Relaxed structures from a DFT study of Se on Si's site in SiGe (F-43m)

They can include metastable forms and reference structures, such as a clean host or a free molecule. Learned potentials proposed many of the starting structures, and made any amorphous part.

A periodic cell (Ge108SeSi107), relaxed in HSE06:
216
Lattice="-0.0001 0 -16.6403 16.6402 0 0.0001 0 -16.6402 0" pbc="T T T"
Ge 16.521 -16.52 -16.52
Ge 2.893 -2.892 -16.521
Si 6.938 -15.251 -15.252
Si 12.481 -15.254 -15.255
Si 4.162 -12.476 -15.252
Si 9.707 -12.479 -15.253
Si 15.254 -12.482 -15.255
Si 1.387 -9.707 -15.253
Si 6.934 -9.706 -15.253
Si 12.479 -9.708 -15.253
Si 4.159 -6.932 -15.255
Si 9.706 -6.934 -15.253
Si 15.251 -6.938 -15.252
Si 6.932 -4.16 -15.255
Si 12.476 -4.162 -15.252
Si 9.707 -1.387 -15.253
Si 1.398 -15.231 -15.232
Si 1.375 -4.181 -15.233
Si 4.182 -1.375 -15.232
Si 15.232 -1.398 -15.232
Ge 0.001 -13.855 -13.855
Ge 5.547 -13.867 -13.867
Ge 11.094 -13.867 -13.867
Ge 2.774 -11.091 -13.865
Ge 8.32 -11.093 -13.867
Ge 13.867 -11.094 -13.867
Ge -0.001 -8.323 -13.865
Ge 5.547 -8.32 -13.867
Ge 11.093 -8.32 -13.867
Ge 2.772 -5.558 -13.856
Ge 8.319 -5.547 -13.867
Ge 13.867 -5.547 -13.867
Ge -0.001 -2.774 -13.86
Ge 5.558 -2.772 -13.856
Ge 11.091 -2.774 -13.865
Ge 2.774 0.001 -13.86
Ge 8.323 0.001 -13.865
Ge 13.855 -0.001 -13.856
Si 4.162 -15.251 -12.476
Si 9.708 -15.253 -12.48
Si 15.254 -15.254 -12.482
Si 1.388 -12.47 -12.47
Si 6.934 -12.48 -12.48
Si 12.481 -12.481 -12.481
Si 4.161 -9.706 -12.48
Si 9.707 -9.707 -12.48
Si 15.253 -9.708 -12.48
Si 1.385 -6.944 -12.471
Si 6.933 -6.933 -12.481
Si 12.48 -6.934 -12.48
Si 4.159 -4.16 -12.482
Si 9.706 -4.161 -12.48
Si 15.251 -4.162 -12.476
Si 1.387 -1.387 -12.476
Si 6.944 -1.385 -12.47
Si 12.47 -1.388 -12.47
Ge 2.774 -13.864 -11.091
Ge 8.32 -13.866 -11.094
Ge 13.867 -13.867 -11.095
Ge -0.001 -11.089 -11.089
Ge 5.547 -11.093 -11.094
Ge 11.094 -11.094 -11.094
Ge 2.774 -8.325 -11.089
Ge 8.32 -8.32 -11.094
Ge 13.866 -8.32 -11.094
Ge -0.001 -5.549 -11.091
Ge 5.547 -5.547 -11.095
Ge 11.093 -5.547 -11.094
Ge 2.775 -2.775 -11.092
Ge 8.325 -2.774 -11.089
Ge 13.864 -2.774 -11.091
Ge -0.001 0.001 -11.093
Ge 5.549 0.001 -11.091
Ge 11.089 0 -11.089
Si 1.387 -15.252 -9.707
Si 6.934 -15.253 -9.706
Si 12.479 -15.253 -9.708
Si 4.161 -12.479 -9.706
Si 9.707 -12.48 -9.707
Si 15.253 -12.479 -9.708
Si 1.387 -9.707 -9.707
Si 6.934 -9.707 -9.707
Si 12.48 -9.707 -9.707
Si 4.161 -6.934 -9.708
Si 9.707 -6.934 -9.707
Si 15.253 -6.934 -9.706
Si 1.387 -4.161 -9.707
Si 6.934 -4.161 -9.708
Si 12.479 -4.161 -9.706
Si 4.161 -1.387 -9.707
Si 9.707 -1.387 -9.707
Si 15.252 -1.387 -9.707
Ge -0.001 -13.864 -8.323
Ge 5.547 -13.867 -8.32
Ge 11.093 -13.866 -8.321
Ge 2.774 -11.089 -8.325
Ge 8.32 -11.094 -8.32
Ge 13.866 -11.093 -8.321
Ge -0.001 -8.325 -8.325
Ge 5.547 -8.32 -8.321
Ge 11.094 -8.32 -8.32
Ge 2.774 -5.549 -8.323
Ge 8.32 -5.547 -8.321
Ge 13.867 -5.547 -8.32
Ge -0.001 -2.775 -8.322
Ge 5.549 -2.774 -8.323
Ge 11.089 -2.774 -8.325
Ge 2.775 0.001 -8.322
Ge 8.325 0 -8.325
Ge 13.864 0.001 -8.323
Si 4.159 -15.254 -6.933
Si 9.706 -15.253 -6.935
Si 15.251 -15.251 -6.938
Si 1.385 -12.47 -6.944
Si 6.933 -12.481 -6.933
Si 12.48 -12.48 -6.934
Si 4.161 -9.708 -6.935
Si 9.707 -9.707 -6.934
Si 15.253 -9.706 -6.935
Si 1.388 -6.944 -6.944
Si 6.934 -6.934 -6.934
Si 12.481 -6.933 -6.933
Si 4.162 -4.162 -6.938
Si 9.708 -4.161 -6.935
Si 15.254 -4.159 -6.932
Si 1.387 -1.387 -6.938
Si 6.943 -1.388 -6.944
Si 12.47 -1.385 -6.944
Ge 2.772 -13.856 -5.558
Ge 0.001 -5.559 -5.559
Ge 2.774 -2.775 -5.554
Ge 13.855 -2.772 -5.559
Ge -0.001 0.001 -5.554
Ge 5.558 -0.001 -5.559
Ge 8.319 -13.867 -5.547
Ge 13.867 -13.867 -5.547
Ge -0.001 -11.091 -5.55
Ge 5.547 -11.094 -5.547
Ge 11.093 -11.093 -5.548
Ge 2.774 -8.323 -5.55
Ge 8.32 -8.32 -5.548
Ge 13.867 -8.319 -5.547
Ge 5.547 -5.547 -5.547
Ge 11.094 -5.547 -5.547
Ge 8.323 -2.774 -5.55
Ge 11.091 0.001 -5.55
Si 6.932 -15.254 -4.16
Si 12.476 -15.251 -4.163
Si 1.375 -15.232 -4.182
Si 4.159 -12.481 -4.16
Si 9.706 -12.479 -4.161
Si 15.251 -12.476 -4.163
Si 1.387 -9.707 -4.162
Si 6.934 -9.708 -4.161
Si 12.479 -9.706 -4.161
Si 4.162 -6.938 -4.163
Si 9.708 -6.935 -4.161
Si 15.254 -6.932 -4.16
Si 1.398 -4.182 -4.183
Si 6.938 -4.162 -4.163
Si 12.481 -4.159 -4.16
Si 4.182 -1.399 -4.182
Si 9.707 -1.387 -4.161
Si 15.232 -1.375 -4.182
Ge 2.893 -16.521 -2.892
Ge 16.52 -2.894 -2.895
Ge -0.001 -13.86 -2.775
Ge 5.558 -13.855 -2.773
Ge 11.091 -13.864 -2.774
Ge 2.775 -11.092 -2.775
Ge 8.325 -11.089 -2.774
Ge 13.864 -11.091 -2.774
Ge -0.001 -8.321 -2.775
Ge 5.549 -8.323 -2.774
Ge 11.089 -8.325 -2.774
Ge 2.774 -5.554 -2.775
Ge 13.855 -5.558 -2.773
Ge 8.323 -5.549 -2.774
Ge 5.554 -2.775 -2.775
Ge 11.092 -2.775 -2.775
Ge 8.322 0.001 -2.775
Ge 13.86 0.001 -2.775
Si 9.707 -15.253 -1.387
Si 4.182 -15.232 -1.375
Si 15.232 -15.232 -1.398
Si 1.387 -12.476 -1.387
Si 6.944 -12.47 -1.385
Si 12.47 -12.47 -1.389
Si 4.161 -9.707 -1.387
Si 9.707 -9.707 -1.387
Si 15.253 -9.707 -1.387
Si 1.387 -6.938 -1.387
Si 6.944 -6.944 -1.389
Si 12.47 -6.944 -1.386
Si 4.182 -4.182 -1.399
Si 9.707 -4.161 -1.387
Si 15.232 -4.182 -1.376
Se 1.386 -1.387 -1.387
Si 6.938 -1.387 -1.387
Si 12.476 -1.387 -1.387
Ge 2.775 -13.86 0.001
Ge 8.323 -13.864 0
Ge 13.855 -13.855 -0.001
Ge -0.001 -11.092 0.001
Ge 5.549 -11.091 0
Ge 11.089 -11.089 0
Ge 2.775 -8.322 0.001
Ge 8.325 -8.325 0
Ge 13.864 -8.323 0
Ge -0.001 -5.554 0.001
Ge 5.558 -5.558 -0.001
Ge 11.091 -5.549 0
Ge 8.322 -2.775 0.001
Ge 13.86 -2.774 0.001
Ge 5.554 0.001 0.001
Ge 11.092 0.001 0.001
